Relaxed structures: CsCdAs

In CsCdAs, a fraction x of the Cd atoms was replaced by Zn. Every composition used one cell of 12 atoms with 4 of these sites, and the atoms and the lattice relaxed.

Cs4ZnCd3As4 (I-42m), relaxed in HSE06 (VASP):
{"group": "I-42m", "cell": {"a": 6.53, "c": 17.792}, "sites": [["As", "8i", 0.2401, 0.2401, 0.0866], ["Cd", "2b", 0, 0, 0.5], ["Cd", "4c", 0, 0.5, 0], ["Cs", "8i", 0.2472, 0.2472, 0.3283], ["Zn", "2a", 0, 0, 0]]}

Cs2ZnCdAs2 (P-4m2), relaxed in PBEsol (VASP):
{"group": "P-4m2", "cell": {"a": 4.508, "c": 8.617}, "sites": [["As", "2g", 0, 0.5, 0.8257], ["Cd", "1b", 0.5, 0.5, 0], ["Cs", "2g", 0, 0.5, 0.3456], ["Zn", "1a", 0, 0, 0]]}

Cs2ZnCdAs2 (P-4m2), relaxed in r2SCAN (GPAW):
{"group": "P-4m2", "cell": {"a": 4.55, "c": 8.812}, "sites": [["As", "2g", 0, 0.5, 0.8297], ["Cd", "1b", 0.5, 0.5, 0], ["Cs", "2g", 0, 0.5, 0.3465], ["Zn", "1a", 0, 0, 0]]}

Cs4Zn3CdAs4 (I-42m), relaxed in HSE06 (VASP):
{"group": "I-42m", "cell": {"a": 6.317, "c": 18.204}, "sites": [["As", "8i", 0.2401, 0.2401, 0.919], ["Cd", "2b", 0, 0, 0.5], ["Cs", "8i", 0.2466, 0.2466, 0.6687], ["Zn", "2a", 0, 0, 0], ["Zn", "4c", 0, 0.5, 0]]}

CsZnAs (P4/nmm), relaxed in PBEsol (VASP):
{"group": "P4/nmm", "origin": 2, "cell": {"a": 4.37, "c": 8.674}, "sites": [["As", "2c", 0.25, 0.25, 0.1619], ["Cs", "2c", 0.25, 0.25, 0.6589], ["Zn", "2a", 0.25, 0.75, 0]]}

CsZnAs (P4/nmm), relaxed in HSE06 (VASP):
{"group": "P4/nmm", "origin": 2, "cell": {"a": 4.383, "c": 9.304}, "sites": [["As", "2c", 0.25, 0.25, 0.8448], ["Cs", "2c", 0.25, 0.25, 0.3319], ["Zn", "2a", 0.25, 0.75, 0]]}
